Relaxed structures: Al0.5Ga0.5As/Al0.25Ga0.75As on GaAs(001)

Each layer is strained to the substrate's lattice, and an alloy is one quasirandom cell.

A superlattice of the two layers (Al19As48Ga29), relaxed in r2SCAN:
96
Lattice="7.9917 0 0 0 7.9917 0 0 0 33.9641" pbc="T T T"
Ga 3.999 3.997 0.712
Ga 7.989 3.997 0.709
Ga 3.999 7.991 0.712
Al 7.989 7.99 0.712
As 1.996 0 2.128
As 5.995 0.003 2.13
As 1.998 3.995 2.128
As 5.994 3.992 2.13
Al 1.999 1.998 3.542
Al 5.992 1.998 3.548
Al 1.998 5.993 3.538
Ga 5.992 5.992 3.541
As 0.001 1.997 4.959
As 3.995 1.996 4.96
As 0.002 5.995 4.958
As 3.993 5.996 4.958
Al 3.997 -0.001 6.379
Al 0 3.997 6.37
Ga 3.997 3.998 6.375
Al 0 7.99 6.375
As 1.997 0.001 7.789
As 5.995 0 7.788
As 1.996 3.994 7.788
As 5.996 3.995 7.787
Al 1.998 1.999 9.205
Ga 5.992 1.999 9.207
Ga 1.998 5.992 9.203
Ga 5.993 5.992 9.204
As 0.001 1.997 10.62
As 3.994 1.998 10.619
As 0 5.996 10.619
As 3.996 5.994 10.619
Ga 3.998 -0.001 12.035
Al 7.991 0 12.035
Ga 3.998 3.997 12.033
Ga 7.99 3.997 12.031
As 1.996 0.001 13.451
As 5.996 0.002 13.452
As 1.999 3.995 13.451
As 5.993 3.994 13.451
Al 1.999 1.999 14.865
Al 5.993 1.998 14.869
Al 1.998 5.993 14.861
Ga 5.992 5.992 14.864
As 0 1.996 16.278
As 3.996 1.999 16.279
As 0.002 5.997 16.279
As 3.994 5.993 16.279
Al 0 0.001 17.696
Ga 3.999 0 17.697
Ga 3.998 3.996 17.697
Ga 7.99 3.997 17.693
As 5.997 0 19.112
As 1.998 3.997 19.113
As 5.994 3.996 19.113
As 1.996 7.991 19.112
Al 2 1.997 20.522
Ga 5.992 1.998 20.53
Al 1.999 5.995 20.523
Ga 5.992 5.994 20.529
As 0.003 1.998 21.939
As 3.993 1.999 21.94
As 0.002 5.994 21.938
As 3.995 5.993 21.939
Ga 3.999 3.997 23.355
Ga 7.989 3.997 23.355
Ga 3.999 7.99 23.355
Ga 7.989 7.99 23.355
As 1.998 0.002 24.77
As 5.994 0 24.772
As 1.999 3.994 24.769
As 5.993 3.996 24.771
Al 1.996 2 26.184
Ga 5.994 1.999 26.186
Ga 1.997 5.993 26.181
Ga 5.994 5.992 26.184
As 0.001 1.996 27.599
As 3.995 1.998 27.598
As 3.997 5.994 27.598
As 7.991 5.996 27.6
Al 0 0.001 29.015
Ga 3.998 0 29.015
Ga 3.998 3.996 29.013
Ga 7.99 3.997 29.012
As 1.996 0 30.431
As 1.999 3.996 30.43
As 5.993 3.997 30.43
As 5.996 7.99 30.431
Al 1.998 1.999 31.841
Ga 5.992 1.999 31.847
Al 1.998 5.993 31.84
Ga 5.992 5.992 31.848
As 0.001 1.995 33.26
As 3.994 1.999 33.26
As 0.003 5.996 33.258
As 3.993 5.992 33.259
